Relaxed structures: Im-3m Na(111) on Cm InGa3N4(010) [wurtzite (11-20)]

2 cells of Na(111) on 1 of InGa3N4(010), with [10-1] along [001]; the film is strained by +4.1% and −4.1% in the plane and +0.4% along its normal. The learned potential PET-MAD placed the film on the substrate, for up to three pairs of terminations. DFT then relaxed up to 6 Å on each side of the interface, with the rest of the substrate held and the rest of the film rigid, and the same atoms of each slab alone.

The interface (Ga42In14N56Na20), relaxed in r2SCAN+rVV10:
132
Lattice="5.6767 0 0 0.0513 10.6655 0 0 0 48" pbc="T T F"
N 0.993 0.773 7.404
N 2.895 3.227 7.616
In 2.765 5.261 7.556
N 0.87 6.091 7.561
N 2.797 8.745 7.745
Ga 2.637 10.587 7.827
Ga 1.182 2.551 7.858
Ga 1.158 7.874 7.909
In 5.63 0.019 9.078
Ga 5.699 5.362 9.145
N 3.924 6.105 9.107
N 3.65 0.702 9.221
Ga 3.817 2.658 9.195
N 0.016 3.348 9.207
Ga 3.828 8.039 9.216
N 5.69 8.57 9.274
N 1.018 0.766 10.788
In 2.882 5.346 10.805
N 0.857 5.998 10.828
Ga 2.792 0.013 10.861
Ga 0.97 2.702 10.874
N 2.871 3.216 10.851
Ga 0.977 7.957 10.884
N 2.851 8.668 10.868
In 0.002 0 12.467
N 3.672 0.67 12.467
Ga 3.78 2.625 12.467
N 5.662 3.346 12.467
Ga 5.674 5.354 12.467
N 3.914 6.117 12.467
Ga 3.816 8.043 12.467
N 0.043 8.541 12.467
Ga 2.81 0.021 14.099
N 1.05 0.784 14.099
Ga 0.952 2.711 14.099
N 2.856 3.208 14.099
In 2.866 5.333 14.099
N 0.859 6.002 14.099
Ga 0.968 7.957 14.099
N 2.85 8.679 14.099
In 0.002 0 15.73
N 3.672 0.67 15.73
Ga 3.78 2.625 15.73
N 5.662 3.346 15.73
Ga 5.674 5.354 15.73
N 3.914 6.117 15.73
Ga 3.816 8.043 15.73
N 0.043 8.541 15.73
Ga 2.81 0.021 17.362
N 1.05 0.784 17.362
Ga 0.952 2.711 17.362
N 2.856 3.208 17.362
In 2.866 5.333 17.362
N 0.859 6.002 17.362
Ga 0.968 7.957 17.362
N 2.85 8.679 17.362
In 0.002 0 18.994
N 3.672 0.67 18.994
Ga 3.78 2.625 18.994
N 5.662 3.346 18.994
Ga 5.674 5.354 18.994
N 3.914 6.117 18.994
Ga 3.816 8.043 18.994
N 0.043 8.541 18.994
Ga 2.81 0.021 20.625
N 1.05 0.784 20.625
Ga 0.952 2.711 20.625
N 2.856 3.208 20.625
In 2.866 5.333 20.625
N 0.859 6.002 20.625
Ga 0.968 7.957 20.625
N 2.85 8.679 20.625
In 0.002 0 22.257
N 3.672 0.67 22.257
Ga 3.78 2.625 22.257
N 5.662 3.346 22.257
Ga 5.674 5.354 22.257
N 3.914 6.117 22.257
Ga 3.816 8.043 22.257
N 0.043 8.541 22.257
Ga 2.81 0.021 23.889
N 1.05 0.784 23.889
Ga 0.952 2.711 23.889
N 2.856 3.208 23.889
In 2.866 5.333 23.889
N 0.859 6.002 23.889
Ga 0.968 7.957 23.889
N 2.85 8.679 23.889
Ga 3.854 8.027 25.423
N 3.693 0.679 25.491
Ga 3.796 2.628 25.464
N 5.673 3.333 25.5
Ga 5.679 5.336 25.524
N 0.058 8.57 25.483
In 0.042 0.046 25.622
N 3.901 6.095 25.59
Ga 0.973 2.68 27.146
N 2.837 3.243 27.094
Ga 1.029 8.009 27.081
N 2.893 8.697 27.062
Ga 2.876 0.05 27.165
N 0.867 6.046 27.156
N 1.093 0.755 27.307
In 2.871 5.347 27.309
Ga 4.154 7.971 28.283
Ga 3.992 2.477 28.415
N 5.589 3.443 28.617
N 3.884 0.665 28.667
Ga 5.612 5.34 28.74
N 0.162 8.566 28.72
N 3.867 6.236 29.028
In 0.245 0.029 29.222
Na 1.834 7.349 29.928
Na 3.115 0.296 30.758
Na 0.732 2.925 30.756
Na 4.898 7.758 31.013
Na 3.56 4.878 31.066
Na 0.668 10.477 32.549
Na 1.234 6.724 33.515
Na 3.685 2.06 33.614
Na 3.816 8.932 34.553
Na 0.908 3.535 34.736
Na 0.979 0.117 35.859
Na 3.842 5.449 35.859
Na 3.823 1.942 37.106
Na 1.01 7.275 37.106
Na 0.993 3.755 38.406
Na 3.857 9.088 38.406
Na 0.975 0.262 39.392
Na 3.839 5.595 39.392
Na 3.817 2.148 40.58
Na 1.004 7.481 40.58

The strained slab of Im-3m Na(111) alone (Na20), relaxed in r2SCAN+rVV10:
20
Lattice="5.6767 0 0 0.0513 10.6655 0 0 0 24" pbc="T T F"
Na 3.871 1.558 6.713
Na 1.06 6.863 6.711
Na 1.031 3.412 7.979
Na 3.896 8.752 7.957
Na 3.876 5.255 8.907
Na 1.064 10.584 8.902
Na 3.859 1.763 10.229
Na 1.044 7.099 10.226
Na 1.027 3.616 11.513
Na 3.89 8.945 11.505
Na 1.008 0.13 12.568
Na 3.872 5.463 12.568
Na 3.853 1.955 13.816
Na 1.04 7.288 13.816
Na 1.023 3.769 15.115
Na 3.887 9.101 15.115
Na 1.005 0.275 16.101
Na 3.869 5.608 16.101
Na 3.847 2.162 17.289
Na 1.034 7.494 17.289
